Relaxed structures: amorphous SiO2/HfO2 with an oxide layer of 75% Dy and 25% P

Each slab has the added oxide between SiO2 below and HfO2 above. Learned potentials melted, quenched and relaxed it. DFT then relaxed only its middle, for up to 12 steps.

A slab (Dy6Hf24O110P2Si24), relaxed in r2SCAN:
166
Lattice="10.5 0 0 0 10.5 0 0 0 29" pbc="T T F"
O 7.251 0.693 5.122
O 4.544 0.043 5.205
O 0.292 7.362 5.152
O 9.718 9.804 5.237
O 3.735 7.748 5.347
O 1.915 9.595 5.277
O 5.562 2.706 5.595
O 0.119 4.393 5.57
Si 0.486 8.895 5.722
Si 3.477 9.357 5.727
Si 5.759 1.071 5.759
Si 8.717 0.44 5.853
O 9.642 1.796 5.852
O 4.323 5.068 5.852
Si 0.344 5.976 6.049
Si 3.5 6.407 6.309
Si 5.507 4.121 6.467
O 1.92 6.02 6.527
Si 10.071 3.192 6.564
O 6.832 5.11 6.599
O 9.479 6.137 6.978
O 8.721 3.647 7.329
O 8.28 10.356 7.325
O 5.866 0.78 7.355
O 0.529 8.757 7.356
O 3.595 9.379 7.356
Si 8.234 5.179 7.466
O 4.152 6.838 7.736
O 6.113 8.684 7.741
O 0.654 3.058 7.78
O 5.189 3.599 7.975
Si 6.819 10.139 8.008
Si 4.563 8.34 8.16
O 0.574 0.648 8.352
O 2.978 2.191 8.57
Si 0.458 9.596 8.728
Si 1.368 2.035 8.774
O 7.797 5.637 8.923
Si 4.223 3.073 9.167
O 1.687 8.955 9.594
O 9.628 9.288 9.603
O 7.145 10.169 9.586
O 4.296 8.67 9.722
O 3.686 4.382 9.997
O 5.078 2.17 10.185
O 1.108 2.42 10.308
Si 7.287 6.199 10.324
Si 8.227 9.271 10.409
O 5.687 6.034 10.496
O 7.718 7.727 10.522
Si 2.891 8.418 10.508
O 3.017 6.795 10.846
Si 4.174 5.597 10.935
O 9.305 2.801 11.356
O 8.195 5.375 11.428
Si 0.232 2.023 11.606
Si 5.546 2.192 11.748
O 0.297 0.437 11.792
O 6.734 3.338 11.885
O 8.3 9.772 11.931
O 6.193 0.762 12.047
O 2.684 8.989 11.994
Si 8.25 3.814 12.051
O 4.111 5.367 12.532
O 4.408 2.601 12.77
O 0.132 7.952 12.76
Si 7.386 0.172 12.961
O 0.915 2.614 12.955
Hf 1.021 9.579 13.106
Dy 9.107 6.542 13.41
Hf 3.066 7.101 13.428
O 4.856 7.838 13.365
O 8.755 4.228 13.53
O 8.275 1.284 13.675
O 1.421 5.122 13.753
O 6.689 9.684 14.029
Si 1.37 3.545 14.146
Dy 4.546 4.071 14.273
O 7.252 7.115 14.305
Si 6.084 8.222 14.345
O 2.296 8.676 14.529
O 0.393 0.283 14.759
O 2.724 3.199 15
Dy 8.774 2.712 15.139
O 6.343 2.927 15.161
O 3.266 6.17 15.169
O 10.138 6.42 15.258
O 0.379 3.501 15.485
O 9.262 9.061 15.602
O 5.411 8.348 15.855
Hf 1.407 5.519 15.954
P 10.122 10.283 15.985
O 9.261 0.924 16.56
Dy 3.084 8.849 16.608
P 6.303 3.234 16.671
O 7.673 3.911 16.924
O 5.113 4.185 16.884
Hf 9.729 7.468 16.898
O 1.402 7.238 17.009
O 0.64 9.715 17.033
O 3.355 0.554 17.118
Dy 2.134 2.451 17.265
O 6.213 1.951 17.516
O 10.275 5.503 17.603
Hf 6.289 7.912 17.638
O 2.267 4.763 17.7
O 7.978 6.756 17.735
O 7.789 9.317 18.098
O 4.695 6.71 18.172
O 4.806 9.268 18.311
O 0.906 1.344 18.511
Dy 8.14 1.112 18.716
Hf 4.521 0.854 18.811
O 3.816 2.764 18.79
Hf 4.428 4.688 18.906
Hf 8.394 4.769 18.891
O 10.26 8.029 18.9
Hf 1.147 6.335 18.961
O 8.953 2.999 19.059
O 2.37 8.275 19.053
Hf 1.043 10.059 19.188
O 6.348 4.891 19.481
Hf 8.399 8.439 19.747
O 6.278 0.6 19.847
O 6.422 7.824 19.793
Hf 4.239 7.962 19.772
O 2.935 0.213 19.894
O 3.02 5.891 19.911
O 9.601 10.336 19.871
O 9.812 5.787 19.952
O 1.074 4.216 21.5
O 4.574 4.214 21.498
O 8.071 4.216 21.502
O 1.076 9.466 21.498
O 4.572 9.463 21.499
O 8.071 9.466 21.496
O 1.074 1.493 21.693
O 4.573 1.49 21.694
O 8.073 1.492 21.693
O 1.072 6.741 21.692
O 4.573 6.738 21.693
O 8.072 6.74 21.693
Hf 2.822 0.375 21.985
Hf 6.322 0.375 21.984
Hf 9.823 0.378 21.98
Hf 2.822 5.625 21.982
Hf 6.322 5.625 21.984
Hf 9.822 5.626 21.985
Hf 1.075 2.961 23.084
Hf 4.574 2.96 23.082
Hf 8.073 2.961 23.084
Hf 1.074 8.211 23.08
Hf 4.573 8.209 23.083
Hf 8.073 8.211 23.08
O 9.822 9.504 23.45
O 2.823 1.811 23.511
O 6.324 1.811 23.51
O 9.823 1.813 23.508
O 2.824 4.252 23.455
O 6.321 4.252 23.456
O 9.823 4.254 23.457
O 2.822 7.061 23.507
O 6.323 7.061 23.509
O 9.823 7.064 23.508
O 2.822 9.502 23.456
O 6.324 9.502 23.455

A slab (Dy6Hf24O110P2Si24), relaxed in r2SCAN:
166
Lattice="10.5 0 0 0 10.5 0 0 0 29" pbc="T T F"
O 6.674 5.241 5.063
O 9.338 4.465 5.204
O 5.724 2.921 5.308
O 8.583 6.984 5.293
O 5.652 0.36 5.437
O 3.814 4.537 5.518
O 0.122 8.522 5.535
O 7.84 9.416 5.531
O 0.932 2.723 5.58
Si 8.158 5.497 5.693
O 5.369 8.294 5.683
O 1.144 0.239 5.778
Si 5.435 4.437 5.762
O 3.397 1.702 5.871
O 3.029 6.829 5.899
Si 9.041 8.372 5.949
Si 5.002 1.686 6.053
Si 6.322 9.556 6.097
Si 0.051 3.935 6.158
Si 1.845 1.586 6.28
O 1.177 5.092 6.38
O 2.973 9.179 6.425
Si 1.333 9.261 6.382
Si 2.759 5.348 6.481
Si 4.019 7.942 6.515
O 5.596 4.886 7.324
O 8.157 5.403 7.32
O 5.412 1.902 7.599
O 9.838 3.473 7.552
O 8.956 8.503 7.571
O 6.14 9.698 7.715
O 1.737 1.59 7.9
O 0.969 8.95 7.938
O 4.577 7.365 7.952
O 3.217 5.222 8.064
Si 8.679 4.283 8.371
Si 4.744 5.787 8.377
O 9.903 0.354 8.633
Si 9.995 9.21 8.583
O 7.448 3.324 8.829
Si 6.188 2.307 8.974
Si 0.634 1.349 9.091
Si 6.387 9.851 9.324
O 6.713 0.909 9.593
O 9.316 4.869 9.719
O 5.444 5.705 9.782
O 0.033 2.6 9.861
O 7.708 9.049 9.908
O 10.298 8.48 9.991
O 5.143 2.917 10.082
O 1.498 0.583 10.249
O 5.131 9.34 10.261
Si 9.952 3.784 10.795
Si 6.009 6.07 11.239
O 7.456 6.78 11.232
Si 7.841 8.364 11.407
O 0.733 4.524 11.454
Si 0.215 8.438 11.537
Si 5.057 3.301 11.651
P 1.55 0.602 11.815
Si 5.137 8.81 11.829
O 8.867 3.323 11.853
O 6.114 4.604 11.946
O 4.923 7.136 11.851
O 1.045 7.123 11.953
O 3.636 3.877 12.146
O 1.258 9.56 12.093
O 2.934 1.026 12.194
O 9.235 8.56 12.206
O 6.682 9.038 12.295
O 0.458 1.362 12.524
Si 0.761 5.644 12.598
O 5.603 2.246 12.732
O 4.068 9.296 12.892
Dy 7.513 3.206 13.415
O 2.133 5.426 13.495
O 9.978 5.698 13.515
Si 3.333 4.293 13.708
Dy 3.346 7.451 13.992
Dy 4.032 0.921 14.125
O 8.364 1.171 14.229
O 4.467 5.274 14.328
O 6.082 10.442 14.462
O 3.095 3.047 14.688
O 2.078 0.251 14.81
Dy 0.149 1.284 14.781
O 7.618 4.806 14.842
O 5.303 7.612 14.797
P 7.15 0.83 15.148
O 6.579 2.191 15.609
O 0.388 3.24 15.575
Dy 9.978 5.212 15.591
Hf 6.092 5.801 15.586
O 2.469 8.106 15.824
O 7.304 7.264 16.206
Hf 5.83 8.909 16.226
O 7.582 10.241 16.211
O 1.46 5.595 16.343
O 4.353 10.276 16.451
O 0.203 0.044 16.647
Hf 2.288 10.062 16.695
Hf 2.113 3.524 16.84
O 2.696 1.617 17.343
O 8.66 1.753 17.375
O 6.372 5.072 17.436
O 4.563 7.614 17.374
O 3.597 4.873 17.502
O 8.973 5.115 17.607
Hf 2.558 6.808 17.555
O 9.388 8.218 17.684
Hf 9.06 10.347 17.716
Hf 7.731 3.345 17.947
Hf 7.756 6.898 18.165
O 6.704 8.857 18.236
O 1.766 8.752 18.252
O 0.963 3.596 18.386
O 5.994 2.918 18.731
Dy 4.349 1.454 18.922
O 1.055 6.401 18.948
Hf 4.903 4.813 19.129
Hf 10.285 4.819 19.279
Hf 0.096 8.197 19.31
Hf 5.056 8.204 19.297
O 6.311 6.518 19.501
O 8.75 3.449 19.621
O 3.717 6.592 19.596
O 4.027 9.93 19.63
O 9.409 9.976 19.602
O 3.666 3.3 19.734
O 9.12 6.668 19.735
O 4.996 4.842 21.346
O 5.002 1.339 21.351
O 10.253 1.347 21.355
O 10.247 4.856 21.352
O 5.003 8.337 21.354
O 10.255 8.361 21.363
O 2.472 1.345 21.547
O 2.466 4.845 21.539
O 7.719 4.851 21.546
O 7.722 1.346 21.551
O 2.473 8.348 21.55
O 7.725 8.35 21.558
Hf 3.583 3.096 21.828
Hf 8.832 3.1 21.832
Hf 3.587 6.594 21.829
Hf 8.837 6.6 21.842
Hf 3.588 10.096 21.834
Hf 8.841 10.1 21.846
Hf 0.999 1.349 22.94
Hf 6.248 1.343 22.939
Hf 0.999 4.849 22.935
Hf 6.245 4.844 22.934
Hf 6.25 8.343 22.942
Hf 1.004 8.35 22.945
O 4.947 3.095 23.305
O 10.198 3.108 23.306
O 4.952 6.588 23.308
O 10.206 6.604 23.316
O 4.953 10.092 23.312
O 10.204 10.108 23.326
O 2.142 3.099 23.358
O 7.389 3.097 23.357
O 2.149 6.595 23.357
O 7.394 6.593 23.366
O 2.148 10.101 23.363
O 7.394 10.097 23.368

A slab (Dy6Hf24O110P2Si24), relaxed in r2SCAN:
166
Lattice="10.5 0 0 0 10.5 0 0 0 29" pbc="T T F"
O 9.456 5.36 5.167
O 6.75 5.894 5.189
O 4.896 7.964 5.163
O 4.37 0.25 5.464
O 1.628 4.806 5.55
O 0.571 7.324 5.464
O 4.18 5.397 5.621
O 2.514 9.02 5.565
Si 5.356 6.507 5.782
O 6.089 2.103 5.93
O 3.513 2.834 5.908
Si 0.357 5.767 5.903
Si 4.083 9.208 5.888
O 0.042 10.028 5.918
Si 8.049 5.33 5.994
Si 1.043 8.726 6.124
Si 3.06 4.377 6.222
Si 4.574 1.642 6.282
O 7.927 3.803 6.502
O 8.487 1.21 6.699
Si 7.349 2.369 6.911
Si 9.803 0.37 7.122
O 8.207 6.273 7.314
O 5.62 6.753 7.365
O 0.142 5.611 7.523
O 4.476 9.098 7.468
O 1.114 8.47 7.716
O 0.369 1.413 7.826
O 2.906 4.525 7.845
O 4.504 1.344 7.886
Si 4.758 7.742 8.302
O 9.441 9.755 8.25
O 6.78 2.412 8.447
Si 9.351 6.058 8.428
O 3.315 7.041 8.469
Si 0.017 8.71 8.874
Si 5.658 1.407 9.027
Si 3.135 5.541 9.121
O 9.77 7.36 9.318
O 6.368 10.489 9.307
O 8.911 4.857 9.404
Si 0.552 0.934 9.453
O 5.512 8.08 9.648
O 0.726 9.824 9.823
O 4.467 5.205 10.041
O 1.75 5.559 10.047
O 9.721 1.476 10.236
O 1.842 1.493 10.301
Si 6.148 9.333 10.438
O 5.109 1.952 10.461
Si 8.612 4.872 10.989
O 7.105 5.434 11.247
O 7.469 8.897 11.179
Si 0.952 6.196 11.305
Si 5.4 5.492 11.417
O 1.238 7.763 11.443
O 9.862 5.832 11.548
O 5.047 10.031 11.488
O 8.815 3.444 11.698
Si 4.866 1.101 11.816
Si 9.513 1.984 11.761
Si 1.843 1.187 11.923
O 5.087 6.979 11.944
O 3.398 1.529 12.434
O 1.608 10.175 12.385
O 0.507 2.008 12.452
O 8.5 1.04 12.598
O 4.979 4.468 12.594
O 1.76 5.614 12.643
Si 1.036 8.712 12.802
O 5.918 1.549 13.03
Dy 7.973 8.032 13.009
O 9.997 8.64 13.21
Si 7.305 0.815 13.675
O 2.253 3.537 13.809
Dy 4.035 6.99 13.76
P 1.4 4.749 13.882
O 6.973 9.755 13.946
O 2.009 8.134 13.968
O 10.382 4.696 14.091
Dy 4.531 3.186 14.279
O 6.593 6.857 14.377
O 7.77 1.419 15.101
O 1.781 5.605 15.159
O 4.26 8.527 15.23
O 4.464 5.393 15.293
O 1.899 0.534 15.635
O 5.06 1.252 15.749
O 6.31 3.622 15.728
O 8.357 8.133 15.849
Hf 6.544 5.634 15.863
Dy 6.158 8.996 15.964
Dy 2.306 8.779 16.129
O 10.3 3.118 16.234
O 3.165 3.186 16.208
Hf 10.296 5.039 16.18
O 10.343 9.6 16.385
Hf 0.082 1.224 16.489
Hf 3.347 1.311 16.807
Hf 6.769 1.94 16.783
Hf 3.115 5.057 16.772
P 9.468 8.41 16.833
O 8.428 5.305 16.852
O 10.473 7.215 16.926
O 5.936 6.943 17.192
O 3.078 7.009 17.493
O 8.773 1.196 17.606
O 3.662 9.972 17.647
O 1.203 5.061 17.678
O 6.526 10.468 17.652
O 1.345 1.343 17.983
O 8.86 8.713 18.234
O 4.429 4.718 18.308
O 4.712 1.998 18.396
O 7.037 3.337 18.575
O 1.31 8.678 18.724
Hf 4.801 6.839 18.901
Hf 1.315 6.703 18.961
Dy 8.287 5.13 19.148
Hf 8.213 10.477 19.083
Hf 4.91 10.404 19.242
O 5.527 8.564 19.332
Hf 5.346 3.518 19.529
Hf 1.342 10.451 19.454
O 6.353 5.751 19.831
O 10.095 6.145 19.823
O 9.989 0.553 19.899
O 3.032 6.38 19.935
O 3.121 0.63 19.986
O 6.604 0.864 19.969
O 1.302 4.696 21.532
O 4.809 4.697 21.534
O 8.303 4.694 21.536
O 1.302 9.946 21.532
O 4.812 9.946 21.533
O 8.303 9.944 21.536
O 1.302 1.97 21.725
O 4.804 1.971 21.726
O 8.301 1.969 21.732
O 1.304 7.221 21.724
O 4.806 7.221 21.728
O 8.305 7.22 21.73
Hf 3.054 0.857 22.016
Hf 6.553 0.854 22.021
Hf 10.052 0.854 22.018
Hf 3.055 6.107 22.016
Hf 6.555 6.104 22.02
Hf 10.053 6.106 22.017
Hf 1.303 3.441 23.114
Hf 4.804 3.441 23.116
Hf 8.303 3.44 23.119
Hf 1.306 8.691 23.114
Hf 4.808 8.691 23.116
Hf 8.306 8.69 23.119
O 3.052 2.293 23.54
O 6.551 2.29 23.546
O 10.054 2.292 23.543
O 3.053 4.733 23.486
O 6.553 4.731 23.493
O 10.052 4.733 23.49
O 3.055 7.543 23.541
O 6.555 7.54 23.545
O 10.057 7.542 23.542
O 3.055 9.983 23.484
O 6.554 9.981 23.495
O 10.054 9.983 23.491

A slab (Dy6Hf24O110P2Si24), relaxed in r2SCAN:
166
Lattice="10.5 0 0 0 10.5 0 0 0 29" pbc="T T F"
O 3.771 7.743 5.127
O 9.585 5.311 5.23
O 9.933 0.17 5.405
O 9.465 2.635 5.353
O 1.26 6.575 5.404
O 5.697 9.625 5.407
O 1.648 9.165 5.505
O 7.476 1.032 5.768
Si 2.315 7.725 5.823
O 9.752 8.157 5.783
O 6.062 6.858 5.898
Si 5.131 8.196 5.914
Si 10.224 6.617 5.968
Si 9.016 1.282 6.121
O 4.958 1.707 6.104
Si 0.182 9.459 6.121
Si 6.038 0.501 6.23
Si 9.757 3.975 6.158
O 5.662 4.224 6.472
O 0.708 3.971 6.875
Si 4.71 3.021 7.042
O 3.136 3.356 7.07
Si 5.891 5.716 7.072
O 8.655 4.036 7.347
O 2.402 7.455 7.433
O 9.818 6.382 7.54
O 4.741 8.423 7.484
O 9.345 1.273 7.742
O 0.458 9.829 7.696
O 6.136 0.165 7.79
Si 1.774 3.389 7.941
O 4.539 5.926 7.963
O 7.151 5.95 8.061
Si 8.667 5.42 8.181
Si 3.788 7.325 8.24
O 1.317 1.88 8.371
Si 0.189 0.711 8.53
O 5.104 2.772 8.586
Si 5.669 0.094 9.36
O 1.954 4.079 9.398
O 9.16 5.412 9.722
O 3.766 7.515 9.814
O 4.107 0.356 9.912
O 1.272 6.449 9.88
O 5.904 9.118 10.021
O 10.391 0.362 10.051
O 6.491 1.281 10.119
Si 5.69 2.724 10.086
O 6.724 3.924 10.523
Si 10.271 6.269 10.546
Si 1.839 5.085 10.667
Si 4.768 8.253 10.833
O 4.439 2.748 11.044
O 9.732 7.707 10.995
Si 3.597 0.211 11.488
Si 0.422 0.502 11.554
O 2.021 0.593 11.604
O 0.423 5.206 11.658
O 2.932 4.969 11.818
O 5.516 7.251 11.815
O 3.765 9.116 11.757
Si 7.249 4.448 11.969
O 10.43 1.953 12.147
O 7.656 6.003 12.076
O 8.679 3.672 12.258
O 7.675 8.732 12.329
Si 9.326 8.482 12.368
O 10.232 9.838 12.422
O 8.029 1.304 12.613
Si 6.868 7.298 12.687
O 4.324 0.789 12.846
P 9.099 2.323 12.868
Dy 4.128 3.088 13.049
O 6.164 4.093 13.13
O 9.524 7.558 13.626
Dy 2.028 6.107 13.675
Dy 6.561 0.318 13.886
O 3.843 7.029 14.137
O 9.411 2.464 14.348
O 6.674 7.319 14.284
O 3.317 4.52 14.648
O 5.526 2.12 14.758
O 2.454 2.26 14.798
O 8.229 4.883 14.854
O 0.945 4.291 15.04
O 1.078 7.385 15.104
Hf 6.507 3.894 15.26
Dy 3.579 0.394 15.433
P 2.316 3.649 15.444
O 8.004 0.158 15.456
Dy 8.68 7.136 15.549
O 5.54 9.592 15.503
Hf 4.898 7.472 15.645
O 0.945 10.032 15.814
Hf 9.566 3.839 15.911
O 5.669 5.391 16.118
Si 1.569 8.515 16.109
O 3.186 8.794 16.068
Hf 9.722 0.235 16.7
O 7.668 3.207 16.79
O 2.542 3.75 16.925
O 9.698 5.633 16.909
O 10.335 2.281 17.049
O 6.769 7.571 16.963
O 8.941 8.912 16.992
Hf 6.959 9.648 17.082
O 3.935 1.293 17.239
O 1.151 7.995 17.583
O 4.19 6.804 17.66
O 7.898 0.752 17.98
Hf 6.191 5.819 18.191
O 5.353 9.682 18.475
O 0.244 0.134 18.571
O 5.069 4.341 18.665
Dy 3.058 5.005 18.722
Hf 7.526 2.551 18.855
O 0.809 4.329 18.875
O 7.911 4.798 18.873
Hf 9.756 5.556 18.863
Hf 0.633 2.26 18.965
Hf 4.143 0.856 19.059
Hf 4.179 8.169 19.222
Hf 0.904 8.849 19.308
O 2.803 9.724 19.324
O 9.823 7.332 19.625
O 5.884 1.778 19.657
O 2.488 1.962 19.659
O 9.321 2.254 19.719
O 2.454 7.085 19.736
O 5.821 7.064 19.72
O 0.68 3.253 21.377
O 4.186 3.252 21.37
O 7.684 3.253 21.373
O 0.685 8.504 21.387
O 4.187 8.505 21.387
O 7.688 8.507 21.388
O 0.684 0.726 21.574
O 4.185 0.725 21.573
O 7.685 0.726 21.581
O 0.686 5.978 21.574
O 4.186 5.978 21.57
O 7.685 5.981 21.575
Hf 2.435 1.842 21.857
Hf 5.934 1.841 21.858
Hf 9.434 1.844 21.863
Hf 2.436 7.095 21.868
Hf 5.935 7.096 21.867
Hf 9.436 7.096 21.869
Hf 0.684 4.507 22.961
Hf 4.185 4.505 22.955
Hf 7.683 4.505 22.959
Hf 0.684 9.76 22.969
Hf 4.184 9.759 22.97
Hf 7.685 9.758 22.973
O 2.436 3.214 23.326
O 5.933 3.211 23.328
O 9.431 3.213 23.334
O 2.435 8.466 23.341
O 5.936 8.463 23.343
O 9.438 8.466 23.344
O 2.434 0.409 23.391
O 5.931 0.407 23.395
O 9.436 0.409 23.395
O 2.436 5.654 23.388
O 5.932 5.653 23.388
O 9.434 5.654 23.389

A slab (Dy6Hf24O110P2Si24), relaxed in r2SCAN:
166
Lattice="10.5 0 0 0 10.5 0 0 0 30" pbc="T T F"
O 0.125 0.099 5.423
O 0.422 7.996 5.481
O 2.744 9.601 5.63
O 8.546 9.056 5.727
O 8.246 1.367 5.848
Si 1.164 9.407 5.889
O 7.656 3.997 6.032
O 8.871 6.288 5.99
Si 9.131 0.048 6.13
Si 9.46 7.758 6.211
O 4.395 0.877 6.58
O 6.388 6.367 6.567
O 4.925 8.612 6.645
Si 7.792 2.586 6.837
Si 7.702 5.45 6.766
Si 3.871 9.848 6.815
O 3.899 6.18 7.287
Si 5.206 7.167 7.328
O 3.931 3.467 7.391
O 6.352 2.299 7.491
O 1.158 9.436 7.501
Si 4.771 2.083 7.623
O 9.624 7.905 7.846
O 9.299 10.493 7.76
O 8.867 2.793 8.049
Si 3.706 4.853 8.223
Si 10.282 9.322 8.307
O 7.91 5.144 8.372
O 3.472 9.816 8.403
O 2.251 5.004 8.922
O 5.641 7.363 8.893
O 4.45 1.598 9.136
Si 8.786 3.986 9.159
O 10.213 4.628 9.241
O 4.794 5.007 9.479
Si 4.187 0.107 9.684
O 0.145 9.303 9.871
Si 1.075 4.867 9.999
O 5.711 10.101 10.015
Si 5.022 6.509 10.119
O 8.094 3.521 10.521
O 3.566 7.054 10.536
O 8.34 10.048 10.477
O 10.48 1.256 10.605
O 0.984 6.344 10.646
Si 9.899 10.248 10.944
O 1.154 3.603 11.046
O 3.407 0.232 11.107
Si 6.891 10.336 11.084
O 5.962 6.733 11.428
Si 2.267 6.909 11.481
O 7.053 1.342 11.722
Si 0.54 2.276 11.742
Si 7.963 2.681 11.875
O 2.044 8.23 12.287
O 6.528 9.312 12.309
O 9.515 2.519 12.504
O 2.407 5.628 12.523
O 10.085 9.983 12.504
Si 3.229 0.851 12.632
O 1.718 1.562 12.628
O 8.193 7.257 12.602
Si 6.628 7.69 12.557
O 7.238 3.528 13.045
O 4.436 1.842 13.074
O 0.133 6.653 13.616
Si 1.265 5.434 13.654
O 0.494 4.073 13.835
Dy 0.995 9.126 13.845
O 3.194 10.157 13.776
Si 9.059 7.037 13.962
O 5.925 7.585 14.033
Hf 5.933 2.404 14.353
Dy 8.997 3.667 14.57
O 9.271 8.445 14.702
O 7.734 1.648 14.81
O 8.271 5.853 14.765
O 2.222 5.766 14.945
Dy 4.726 9.32 15.144
O 5.987 3.992 15.461
Dy 8.826 10.362 15.556
O 5.011 1.073 15.749
Dy 6.191 6.102 15.672
O 0.583 10.46 15.731
O 4.048 7.173 15.874
O 1.678 7.973 16.02
P 2.588 6.727 16.064
O 10.006 4.691 16.426
O 6.924 9.542 16.497
O 3.43 9.925 16.966
Si 4.155 0.88 17.127
O 9.135 2.437 17.07
O 2.351 5.877 17.293
Hf 1.058 9.573 17.395
O 3.008 1.941 17.469
P 9.825 3.72 17.525
O 9.553 9.362 17.501
O 6.736 6.935 17.666
Hf 7.673 9.051 18.247
O 5.235 0.966 18.399
O 0.558 3.53 18.44
Dy 7.225 2.288 18.703
O 6.136 4.223 18.745
O 8.836 4.267 18.674
O 0.951 0.512 18.934
O 3.901 7.469 18.857
O 8.256 0.425 19.098
Hf 7.423 5.809 19.137
O 8.679 7.447 19.093
O 1.101 7.922 19.084
Hf 2.191 2.358 19.216
Hf 2.435 6.225 19.245
O 3.182 4.17 19.269
O 6.225 9.248 19.88
Hf 9.907 0.698 20.308
Hf 5.071 0.52 20.435
Hf 4.898 4.147 20.351
O 0.811 5.682 20.403
Hf 10.139 7.466 20.392
Hf 4.928 7.763 20.432
Hf 10.129 4.034 20.497
O 6.037 2.322 20.556
O 6.079 6.006 20.551
O 3.54 1.998 20.693
O 0.794 2.393 20.729
O 8.774 2.42 20.757
O 8.813 5.71 20.896
O 9.428 9.331 20.906
O 3.793 9.44 20.926
O 3.61 5.95 20.954
O 4.806 0.586 22.534
O 10.059 0.587 22.546
O 4.806 4.093 22.539
O 10.058 4.089 22.547
O 4.806 7.585 22.536
O 10.059 7.584 22.546
O 2.28 0.585 22.732
O 7.531 0.587 22.735
O 2.277 4.089 22.726
O 7.532 4.087 22.736
O 2.276 7.583 22.732
O 7.53 7.587 22.738
Hf 3.396 2.338 23.014
Hf 8.649 2.337 23.026
Hf 3.397 5.837 23.018
Hf 8.649 5.839 23.03
Hf 3.394 9.335 23.016
Hf 8.646 9.337 23.028
Hf 0.814 0.585 24.127
Hf 6.057 0.585 24.12
Hf 0.815 4.086 24.127
Hf 6.06 4.087 24.123
Hf 0.812 7.584 24.13
Hf 6.056 7.586 24.124
O 1.961 2.339 24.543
O 4.764 2.338 24.488
O 7.205 2.337 24.547
O 10.018 2.337 24.5
O 1.961 5.832 24.55
O 4.762 5.845 24.497
O 10.016 5.842 24.506
O 1.962 9.333 24.549
O 4.763 9.338 24.489
O 10.019 9.338 24.499
O 7.204 5.835 24.552
O 7.205 9.337 24.552
